Relaxed structures from a DFT study of a vacancy of O next to a vacancy of Si in SiO2 (P3221)

They can include metastable forms, forms that only their symmetry keeps from distorting, and reference structures, such as a clean host or a free molecule. Many lattices were held, and may come from another functional. Learned potentials proposed many of the starting structures, and made any amorphous part.

A supercell with the defect (95 O and 47 Si atoms, charge -2), relaxed in r2SCAN:
142
Lattice="-12.2981 4.2602 0 -2.4596 -12.7805 0 7.3788 4.2602 10.8321" pbc="T T T"
Si -8.535 -6.337 0.065
Si -6.063 -1.914 0.091
Si -6.076 -10.692 0.173
Si -3.378 -6.125 0.261
O -12.034 -6.036 0.516
O -11.94 2.626 0.539
O -7.004 2.554 0.514
O -9.488 -1.808 0.57
O -7.064 -6.131 0.698
O -4.616 -10.561 0.829
O -4.648 -1.562 0.754
O -2.186 -2.279 1.005
O -9.488 1.821 1.13
O -2.104 -11.079 1.214
O -4.536 -6.724 1.227
O -2.074 -5.793 1.174
O -11.959 -2.481 1.169
O -7.06 -2.48 1.224
O -9.587 -6.651 1.251
O -4.651 1.684 1.343
Si -11.041 1.86 1.736
Si -6.006 -6.538 1.847
Si -11.095 -6.398 1.794
Si -8.554 -2.263 1.809
Si -3.577 -2.16 1.796
Si -6.147 2.086 1.791
Si -3.52 -10.907 1.964
Si -0.913 -6.476 2.162
O -11.594 0.486 2.161
O -1.582 -7.96 2.442
O -9.052 -3.657 2.435
O -4.164 -3.539 2.425
O -6.832 0.789 2.418
O -6.424 -7.937 2.533
O -11.587 -7.762 2.498
O -1.392 0.499 2.732
O -11.126 -5.179 2.857
O 1.405 -1.21 2.89
O -6.093 3.301 2.86
O -3.487 -9.677 3.014
O -6.007 -5.359 2.952
O -8.504 -1.143 2.969
O -3.436 -1.121 3.019
Si -7.384 -8.656 3.615
Si -2.516 -8.527 3.621
O -0.523 -5.867 3.596
Si -5.103 -4.18 3.585
Si -10.111 -4.122 3.588
Si -7.625 0.044 3.598
Si -10.049 4.213 3.564
Si -2.193 -0.433 3.788
O -10.811 -2.848 4.216
O -3.378 -7.318 4.26
O -6.106 -3.12 4.278
O -1.242 -1.621 4.347
O 1.256 1.026 4.279
O -8.589 1.058 4.388
O -4.024 3.041 4.413
O -8.075 -7.507 4.506
O -9.249 -5.043 4.633
O -6.472 -0.525 4.587
O -4.132 -4.824 4.707
O -9.065 3.627 4.726
O -1.649 -9.201 4.804
Si 0.584 -5.794 4.949
O -2.897 0.564 4.87
O -0.103 -4.132 5.281
Si -8.572 -6.263 5.419
Si -3.746 -6.234 5.395
Si -6.28 -1.927 5.374
Si 1.267 2.168 5.42
Si -8.581 2.272 5.45
Si -0.838 -2.71 5.529
Si -3.45 1.967 5.472
O 2.072 -5.47 5.944
O 2.734 2.332 6.041
O -7.067 2.466 5.998
O -0.161 -6.691 6.114
O -4.994 -6.846 6.207
O -7.636 -2.13 6.239
O -4.877 -1.85 6.182
O -2.187 2.647 6.217
O -7.308 -5.708 6.262
O -2.285 -2.793 6.335
O -2.612 -5.942 6.482
O 0.168 -1.82 6.476
O -7.123 5.893 6.511
O -4.614 1.661 6.551
O 0.267 1.733 6.61
O 2.768 -2.358 6.703
Si -9.095 -1.795 6.945
Si -3.646 -2.386 7.103
Si -6.226 -6.501 7.169
Si -1.284 -6.489 7.21
Si 3.767 1.949 7.211
Si -6.075 1.953 7.171
Si -1.15 2.041 7.301
Si 1.356 -2.235 7.48
O 2.83 -7.468 7.706
O -4.295 4.861 7.714
O -4.192 -3.718 7.823
O -6.6 0.584 7.835
O -1.596 -7.925 7.904
O -1.693 0.659 7.904
O 3.335 0.614 8
O 3.539 -5.025 8.204
O 0.981 -3.613 8.218
O -3.404 -1.253 8.241
O 3.85 3.178 8.247
O -6.042 3.067 8.34
O -5.886 -5.574 8.437
O -0.892 -5.458 8.392
O -1.025 3.124 8.479
O 1.507 -1.122 8.646
Si 2.284 -8.42 8.89
Si -5.063 -4.324 9.026
Si -2.587 -0.097 9.011
Si -7.612 0.067 8.991
Si -5.084 4.205 8.966
Si -0.112 4.308 9.066
Si -0.051 -4.356 9.197
Si 2.458 0.037 9.226
O -6.077 -3.238 9.641
O -1.064 5.489 9.599
O -3.56 0.962 9.747
O -5.968 5.334 9.689
O 1.312 -7.548 9.847
O -1.095 -3.301 9.843
O 1.504 1.211 9.792
O 5.874 3.657 9.828
O 4.163 -2.931 9.869
O -4.049 3.517 9.989
O -6.794 -0.822 10.057
O -1.599 -0.739 10.117
O -4.068 -4.797 10.194
O 0.761 3.715 10.284
O 0.834 -5.022 10.377
O 3.44 -0.499 10.4
Si 6.306 2.341 10.708
Si -6.137 -2.094 10.777
Si -3.596 2.206 10.812
Si -1.136 6.572 10.808
